Relaxed structures: P-3m1 BaMg2P2(0001) on Fm-3m Mg2Ge(111)

1 cell of BaMg2P2(0001) on 1 of Mg2Ge(111), with [1-210] along [10-1]; the film is strained by +3.1% and +3.1% in the plane and −1.6% along its normal. The learned potential PET-MAD placed the film on the substrate, for up to three pairs of terminations. DFT then relaxed up to 6 Å on each side of the interface, with the rest of the substrate held and the rest of the film rigid, and the same atoms of each slab alone.

The interface (3 Ba, 7 Ge, 20 Mg and 6 P atoms), relaxed in r2SCAN+rVV10:
36
Lattice="4.4848 0 0 -2.2424 3.884 0 0 0 60.48" pbc="T T F"
Mg -0.001 2.59 7.34
Ge 2.241 3.884 8.042
Mg 2.243 1.295 9.041
Mg 0.001 0 10.839
Ge 2.243 1.295 11.78
Mg 0 2.589 12.68
Mg 2.242 1.295 14.511
Ge 0 2.589 15.426
Mg 0 0 16.342
Mg 0 2.589 18.173
Ge 0 0 19.088
Mg 2.242 1.295 20.004
Mg 0 0 21.835
Ge 2.242 1.295 22.75
Mg 0 2.589 23.666
Mg 2.242 1.295 25.496
Ge -0.001 2.59 26.416
Mg 0 0 27.327
Mg -0.002 2.592 29.16
Ge -0.001 0.002 30.079
Mg 2.242 1.296 30.986
Mg 4.483 0.003 32.827
P 2.239 1.298 33.589
Ba -0.003 2.593 35.63
P 4.481 0.004 37.691
Mg 2.239 1.3 38.44
Mg 4.482 0.005 40.287
P 2.239 1.299 41.036
Ba -0.004 2.594 43.095
P 4.481 0.004 45.151
Mg 2.239 1.3 45.9
Mg 4.482 0.005 47.747
P 2.239 1.299 48.496
Ba -0.006 2.593 50.531
P 4.478 0.001 52.659
Mg 2.232 1.295 53.168

The strained slab of P-3m1 BaMg2P2(0001) alone (3 Ba, 6 Mg and 6 P atoms), relaxed in r2SCAN+rVV10:
15
Lattice="4.4848 0 0 -2.2424 3.884 0 0 0 33.6" pbc="T T F"
Mg -0.004 0.008 6.726
P 2.24 1.3 7.234
Ba -0.001 2.594 9.362
P 0.002 0.004 11.398
Mg 2.244 1.299 12.146
Mg 0.002 0.004 13.993
P 2.244 1.298 14.743
Ba 0.002 2.593 16.801
P 0.002 0.004 18.858
Mg 2.244 1.299 19.606
Mg 0.002 0.004 21.453
P 2.244 1.298 22.203
Ba 0 2.593 24.238
P 4.483 0.001 26.366
Mg 2.237 1.295 26.874
